Relaxed structures from a DFT study of gaseous ScHEt2; name: diethylhydridoscandium

They can include metastable forms and fragments. An ion may have rearranged or come apart. Learned potentials proposed many of the starting structures.

The neutral form of ScHEt2 (4 C, 11 H and 1 Sc atoms, singlet), relaxed in ωB97X-D3(BJ):
16
pbc="F F F"
Sc -0.841 -0.12 -0.659
H -2.492 0.708 -0.89
C -0.51 -0.856 1.757
C -0.701 -1.853 0.609
H -0.955 0.164 1.549
H -1.002 -1.12 2.707
H 0.554 -0.663 1.976
H -1.656 -2.398 0.709
H 0.124 -2.577 0.548
C 1.062 1.571 -0.69
C 0.844 0.553 -1.815
H 0.118 1.818 -0.116
H 1.774 1.213 0.072
H 1.392 2.573 -1.009
H 1.736 -0.065 -1.991
H 0.556 1.054 -2.756

The cation of ScHEt2 (4 C, 11 H and 1 Sc atoms, charge +1, doublet), relaxed in ωB97X-D3(BJ):
16
pbc="F F F"
Sc -0.348 0.584 0.227
H -1.47 1.841 -0.338
C -1.641 -1.443 -0.382
C -1.219 -1.621 1.045
H -0.789 -1.381 -1.093
H -2.206 -2.335 -0.718
H -2.344 -0.597 -0.539
H -0.347 -2.243 1.281
H -1.94 -1.443 1.852
C 1.771 1.59 0.297
C 1.431 0.597 -0.827
H 1.771 1.11 1.307
H 2.758 2.067 0.22
H 1.056 2.45 0.329
H 2.111 -0.268 -0.848
H 1.404 1.091 -1.812

The anion of ScHEt2 (4 C, 11 H and 1 Sc atoms, charge -1, doublet), relaxed in ωB97X-D3(BJ):
16
pbc="F F F"
Sc -1.107 -0.515 -1.246
H -2.558 0.73 -1.077
C -0.247 -0.996 1.747
C -0.915 -1.77 0.599
H -0.774 -0.047 1.959
H -0.2 -1.547 2.71
H 0.793 -0.72 1.491
H -1.933 -2.095 0.904
H -0.352 -2.703 0.39
C 0.941 1.847 -0.697
C 0.841 0.558 -1.527
H 0.122 2.549 -0.942
H 0.851 1.64 0.386
H 1.89 2.409 -0.829
H 1.674 -0.129 -1.265
H 0.975 0.79 -2.605

The neutral form of ScEt2 (4 C, 10 H and 1 Sc atoms, doublet), relaxed in ωB97X-D3(BJ):
15
pbc="F F F"
Sc -0.1 1.192 -1.485
C 0.995 -1.653 -0.468
C 1.02 -0.655 -1.633
H 1.377 -1.2 0.462
H 1.6 -2.559 -0.656
H -0.031 -1.995 -0.25
H 0.659 -1.144 -2.565
H 2.066 -0.352 -1.857
C -0.919 0.751 1.591
C -1.105 1.667 0.374
H -1.253 -0.279 1.378
H 0.142 0.68 1.886
H -1.476 1.091 2.483
H -0.791 2.705 0.623
H -2.184 1.75 0.117

The cation of ScEt2 (4 C, 10 H and 1 Sc atoms, charge +1, singlet), relaxed in ωB97X-D3(BJ):
15
pbc="F F F"
Sc 0.214 0.833 -0.381
C 2.143 -0.505 -0.336
C 0.884 -1.006 -1.064
H 2.585 0.403 -0.815
H 2.976 -1.221 -0.286
H 1.937 -0.26 0.737
H 0.471 -1.908 -0.59
H 1.059 -1.183 -2.137
C -2.064 0.817 0.193
C -1.002 0.552 1.274
H -2.023 1.859 -0.205
H -3.107 0.684 0.514
H -1.963 0.113 -0.674
H -1.079 -0.468 1.68
H -1.034 1.291 2.089

The anion of ScEt2 (4 C, 10 H and 1 Sc atoms, charge -1, singlet), relaxed in ωB97X-D3(BJ):
15
pbc="F F F"
Sc -0.093 1.223 -1.533
C 1.071 -1.649 -0.464
C 1.018 -0.693 -1.662
H 1.514 -1.161 0.423
H 1.657 -2.575 -0.64
H 0.059 -1.971 -0.159
H 0.587 -1.209 -2.548
H 2.048 -0.399 -1.967
C -1.006 0.748 1.602
C -1.088 1.691 0.395
H -1.413 -0.251 1.363
H 0.042 0.584 1.913
H -1.55 1.105 2.501
H -0.694 2.697 0.663
H -2.152 1.861 0.112

The neutral form of ScHEt (2 C, 6 H and 1 Sc atoms, doublet), relaxed in ωB97X-D3(BJ):
9
pbc="F F F"
Sc 0.303 -0.199 -1.62
H -0.17 -0.851 -3.293
C 0.499 0.446 0.765
C -0.732 -0.335 0.274
H 0.524 0.701 1.828
H 1.439 -0.117 0.585
H 0.605 1.417 0.237
H -0.817 -1.297 0.784
H -1.65 0.234 0.439

The cation of ScHEt (2 C, 6 H and 1 Sc atoms, charge +1, singlet), relaxed in ωB97X-D3(BJ):
9
pbc="F F F"
Sc 0.487 -0.367 -1.566
H -0.748 0.483 -2.476
C 0.318 0.523 0.578
C -0.278 -0.861 0.262
H 0.097 0.885 1.583
H 1.425 0.541 0.509
H -0.089 1.317 -0.087
H 0.156 -1.659 0.867
H -1.367 -0.862 0.33

The anion of ScHEt (2 C, 6 H and 1 Sc atoms, charge -1, singlet), relaxed in ωB97X-D3(BJ):
9
pbc="F F F"
Sc 0.37 -2.177 0.215
H 1.17 -1.995 1.939
C -0.061 0.997 0.118
C -0.314 -0.267 -0.713
H -0.402 1.93 -0.358
H -0.56 0.938 1.093
H 1.007 1.124 0.333
H 0.182 -0.182 -1.695
H -1.391 -0.369 -0.931
